Relaxed structures: Pnma GeS(001) on I-43d Bi4Ge3O12(100)

3 cells of GeS(001) on 1 of Bi4Ge3O12(100), with [100] along [001]; the film is strained by −0.5% and −3.1% in the plane and +2.5% along its normal. The learned potential PET-MAD placed the film on the substrate, for up to three pairs of terminations. DFT then relaxed up to 6 Å on each side of the interface, with the rest of the substrate held and the rest of the film rigid, and the same atoms of each slab alone.

The strained slab of Pnma GeS(001) alone (60 Ge and 60 S atoms), relaxed in r2SCAN+rVV10:
120
Lattice="10.468 0 0 0 10.468 0 0 0 36" pbc="T T F"
Ge 4.189 0.994 6.58
Ge 4.189 4.484 6.581
Ge 4.189 7.973 6.58
S 2.084 0.995 7.809
S 2.084 4.484 7.81
S 2.084 7.974 7.809
S 5.146 2.739 7.901
S 5.146 6.229 7.901
S 5.146 9.718 7.901
Ge 7.608 2.738 8.379
Ge 7.607 6.227 8.378
Ge 7.608 9.717 8.378
Ge 2.436 2.739 9.432
Ge 2.437 6.229 9.431
Ge 2.437 9.718 9.431
S 7.32 0.993 9.978
S 0.062 2.735 10.02
S 7.321 4.482 9.978
S 0.062 6.226 10.021
S 7.32 7.972 9.977
S 0.062 9.715 10.02
Ge 4.909 0.995 10.68
Ge 4.909 4.484 10.679
Ge 4.909 7.973 10.679
Ge 10.21 0.99 11.639
Ge 10.21 4.479 11.638
Ge 10.21 7.97 11.639
S 5.262 2.74 12.28
S 5.262 6.228 12.279
S 5.262 9.718 12.279
S 2.083 0.987 12.381
S 2.083 4.477 12.381
S 2.083 7.966 12.381
Ge 7.62 2.739 12.954
Ge 7.62 6.228 12.954
Ge 7.62 9.717 12.954
Ge 2.379 2.731 14
Ge 2.379 6.22 14
Ge 2.379 9.709 14
S 7.312 0.993 14.571
S 7.312 4.482 14.571
S 7.312 7.971 14.571
S 0.014 2.732 14.651
S 0.014 6.221 14.651
S 0.014 9.711 14.651
Ge 4.946 0.985 15.209
Ge 4.946 4.474 15.209
Ge 4.946 7.964 15.209
Ge 10.185 0.988 16.262
Ge 10.185 4.477 16.262
Ge 10.185 7.966 16.262
S 5.254 2.731 16.823
S 5.254 6.221 16.823
S 5.254 9.71 16.823
S 2.083 0.986 16.9
S 2.083 4.476 16.9
S 2.083 7.965 16.9
Ge 7.62 2.739 17.474
Ge 7.62 6.228 17.474
Ge 7.62 9.717 17.474
Ge 2.379 2.731 18.52
Ge 2.379 6.22 18.52
Ge 2.379 9.709 18.52
S 7.312 0.993 19.09
S 7.312 4.482 19.09
S 7.312 7.971 19.09
S 0.014 2.732 19.171
S 0.014 6.221 19.171
S 0.014 9.711 19.171
Ge 4.946 0.985 19.729
Ge 4.946 4.474 19.729
Ge 4.946 7.964 19.729
Ge 10.185 0.988 20.781
Ge 10.185 4.477 20.781
Ge 10.185 7.966 20.781
S 5.254 2.731 21.343
S 5.254 6.221 21.343
S 5.254 9.71 21.343
S 2.083 0.986 21.419
S 2.083 4.476 21.419
S 2.083 7.965 21.419
Ge 7.62 2.739 21.993
Ge 7.62 6.228 21.993
Ge 7.62 9.717 21.993
Ge 2.379 2.731 23.039
Ge 2.379 6.22 23.039
Ge 2.379 9.709 23.039
S 7.312 0.993 23.61
S 7.312 4.482 23.61
S 7.312 7.971 23.61
S 0.027 2.73 23.732
S 0.027 6.22 23.732
S 0.027 9.709 23.732
Ge 4.97 0.989 24.349
Ge 4.97 4.478 24.349
Ge 4.97 7.967 24.349
Ge 10.158 0.986 25.339
Ge 10.158 4.475 25.339
Ge 10.158 7.965 25.339
S 5.29 2.733 25.961
S 5.29 6.222 25.961
S 5.29 9.712 25.961
S 2.065 0.997 26.072
S 2.065 4.487 26.072
S 2.065 7.976 26.072
Ge 7.662 2.735 26.585
Ge 7.662 6.224 26.585
Ge 7.662 9.713 26.585
Ge 2.375 2.74 27.673
Ge 2.375 6.229 27.673
Ge 2.375 9.719 27.673
S 7.309 0.989 28.191
S 10.396 2.738 28.194
S 7.309 4.478 28.191
S 10.396 6.227 28.194
S 7.309 7.967 28.191
S 10.396 9.716 28.194
Ge 9.389 0.993 29.486
Ge 9.389 4.482 29.486
Ge 9.389 7.971 29.486
